Relaxed surfaces of Nd2CoGe2 (C2/m)

Miller indices refer to the conventional cell with roughly a = 10.8 Å, b = 4.2 Å, c = 10.2 Å, beta = 118.7°. A slab's termination, or an adsorbate's site, needn't be the most stable one. Unless it was free, the lattice is the bulk crystal's, which may come from another functional.

A (20-1) slab (6 Co, 12 Ge and 12 Nd atoms), relaxed in PBEsol:
30
Lattice="4.2236 0 0 -2.1118 8.9902 0 0 0 30.137" pbc="T T F"
Nd 2.112 7.086 7.972
Nd 2.112 2.963 8.144
Ge 2.112 0.098 8.523
Ge 0 5.145 8.827
Co 0 0.951 9.129
Co 0 7.196 10.108
Ge 0 3.019 10.344
Ge 2.112 8.124 10.818
Nd 2.112 5.183 11.074
Nd 2.112 1.221 11.446
Nd 0 7.298 13.24
Nd 0 3.414 13.595
Ge 0 0.499 13.738
Ge 2.112 5.562 14.344
Co 2.112 0.981 14.71
Co 2.111 7.82 15.427
Ge 2.112 3.238 15.793
Ge 0 8.301 16.399
Nd 0 5.386 16.542
Nd 0 1.502 16.897
Nd 2.112 7.579 18.69
Nd 2.112 3.617 19.063
Ge 2.112 0.676 19.319
Ge 0 5.782 19.793
Co 0 1.605 20.029
Co 0 7.849 21.008
Ge 0 3.656 21.31
Ge 2.112 8.702 21.614
Nd 2.112 5.837 21.993
Nd 2.112 1.715 22.165

A (001) slab (4 Co, 8 Ge and 8 Nd atoms), relaxed in PBEsol:
20
Lattice="4.2236 0 0 -2.1118 5.4698 0 0 0 31.6679" pbc="T T F"
Nd 0 1.241 7.757
Ge 2.112 3.221 8.091
Nd 0 4.363 9.822
Co 2.112 2.105 10.297
Ge 0 1.124 10.659
Ge 2.112 3.748 11.984
Co 0 2.732 12.396
Nd 2.112 0.524 12.836
Ge 0 1.536 14.611
Nd 2.112 3.74 14.913
Nd 2.112 0.794 16.754
Ge 0 2.998 17.057
Nd 2.112 4.01 18.832
Co 0 1.801 19.272
Ge 2.112 0.786 19.684
Ge 0 3.41 21.009
Co 2.112 2.429 21.371
Nd 0 0.171 21.846
Ge 2.112 1.313 23.577
Nd 0 3.293 23.911

A (10-1) slab (6 Co, 12 Ge and 12 Nd atoms), relaxed in PBEsol:
30
Lattice="4.2236 0 0 0 10.6843 0 0 0 30.8258" pbc="T T F"
Nd 0 6.707 8.186
Ge 0 4.126 9.412
Ge 2.112 7.569 9.842
Nd 2.112 2.173 10.101
Co 2.112 5.044 10.06
Co 0 3.627 11.713
Nd 0 6.634 11.691
Ge 0 1.184 11.92
Nd 2.112 9.653 12.164
Ge 2.112 4.506 12.337
Nd 2.112 2.078 13.937
Ge 2.112 7.266 13.972
Ge 0 10.541 14.28
Co 0 8.116 14.545
Nd 0 5.099 14.669
Nd 2.112 9.701 16.157
Co 2.112 6.684 16.281
Ge 2.112 4.258 16.546
Nd 0 2.037 16.889
Ge 0 7.533 16.853
Ge 0 10.294 18.489
Nd 0 5.146 18.662
Ge 2.112 2.931 18.905
Co 2.112 0.488 19.112
Nd 2.112 8.166 19.135
Nd 0 1.943 20.725
Co 0 9.755 20.766
Ge 0 7.23 20.984
Ge 2.112 10.674 21.414
Nd 2.112 8.093 22.64
